Relaxed structures: Pm-3m SrZrO3(110) on P-4m2 InGaP2(100) [zincblende (110)]

1 cell of SrZrO3(110) on 1 of InGaP2(100), with [001] along [010]; the film is strained by −2.5% and −3.8% in the plane and +2.2% along its normal. The learned potential PET-MAD placed the film on the substrate, for up to three pairs of terminations. DFT then relaxed up to 6 Å on each side of the interface, with the rest of the substrate held and the rest of the film rigid, and the same atoms of each slab alone.

The strained slab of Pm-3m SrZrO3(110) alone (21 O, 7 Sr and 7 Zr atoms), relaxed in r2SCAN+rVV10:
35
Lattice="3.9847 0 0 0 5.7092 0 0 0 33.6" pbc="T T F"
O 2.27 3.653 6.936
O 0.278 0.164 7.47
Zr 2.27 5.369 7.8
Sr 0.278 2.596 7.86
O 2.27 1.461 9.147
O 2.271 4.471 9.578
Zr 2.27 2.692 10.764
O 0.278 2.852 10.787
Sr 0.278 5.48 10.955
O 2.27 1.305 12.308
O 2.27 4.16 12.308
Sr 0.278 2.732 13.805
O 0.278 5.587 13.805
Zr 2.27 5.587 13.805
O 2.27 1.305 15.301
O 2.27 4.16 15.301
O 0.278 2.732 16.798
Zr 2.27 2.732 16.798
Sr 0.278 5.587 16.798
O 2.27 1.305 18.294
O 2.27 4.16 18.294
Sr 0.278 2.732 19.79
O 0.278 5.587 19.79
Zr 2.27 5.587 19.79
O 2.27 1.305 21.287
O 2.27 4.16 21.287
Sr 0.279 5.478 22.621
Zr 2.271 2.692 22.837
O 0.278 2.847 22.802
O 2.274 4.486 24.011
O 2.27 1.486 24.465
Sr 0.277 2.606 25.744
Zr 2.272 5.376 25.787
O 0.28 0.168 26.124
O 2.268 3.663 26.669

The interface (6 Ga, 6 In, 21 O, 12 P, 7 Sr and 7 Zr atoms), relaxed in r2SCAN+rVV10:
59
Lattice="3.9847 0 0 0 5.7092 0 0 0 57.6" pbc="T T F"
P 3.98 1.449 6.979
Ga 1.989 2.497 7.673
In 0.002 0.016 9.116
P 1.992 4.179 9.29
P 0.002 1.523 11.199
Ga 1.995 2.837 11.264
In 0 0 13.222
P 1.992 4.161 13.222
P 0 1.548 15.215
Ga 1.992 2.855 15.215
In 0 0 17.207
P 1.992 4.161 17.207
P 0 1.548 19.199
Ga 1.992 2.855 19.199
In 0 0 21.192
P 1.992 4.161 21.192
P 0 1.548 23.184
Ga 1.992 2.855 23.184
P 1.99 4.146 25.191
In 3.982 5.696 25.161
P 3.98 1.553 27.146
Ga 1.988 2.855 27.214
In 3.973 5.552 28.963
P 1.985 3.993 29.293
O 3.952 0.954 30.762
Zr 3.942 2.606 31.889
Sr 1.955 5.637 31.986
O 1.95 2.547 32.305
O 3.946 4.435 32.888
O 3.942 1.464 33.621
O 1.952 5.175 34.738
Zr 3.944 5.426 34.749
Sr 1.95 2.558 34.882
O 3.944 1.096 36.274
O 3.944 3.95 36.274
O 1.952 2.523 37.77
Zr 3.944 2.523 37.77
Sr 1.952 5.378 37.77
O 3.944 1.096 39.267
O 3.944 3.95 39.267
Sr 1.952 2.523 40.763
O 1.952 5.378 40.763
Zr 3.944 5.378 40.763
O 3.944 1.096 42.26
O 3.944 3.95 42.26
O 1.952 2.523 43.756
Zr 3.944 2.523 43.756
Sr 1.952 5.378 43.756
O 3.944 1.096 45.252
O 3.944 3.95 45.252
Sr 1.953 2.414 46.586
Zr 3.945 5.338 46.802
O 1.953 5.492 46.767
O 3.948 1.421 47.976
O 3.944 4.131 48.431
Sr 1.951 5.251 49.709
Zr 3.946 2.312 49.752
O 1.954 2.813 50.089
O 3.942 0.599 50.634
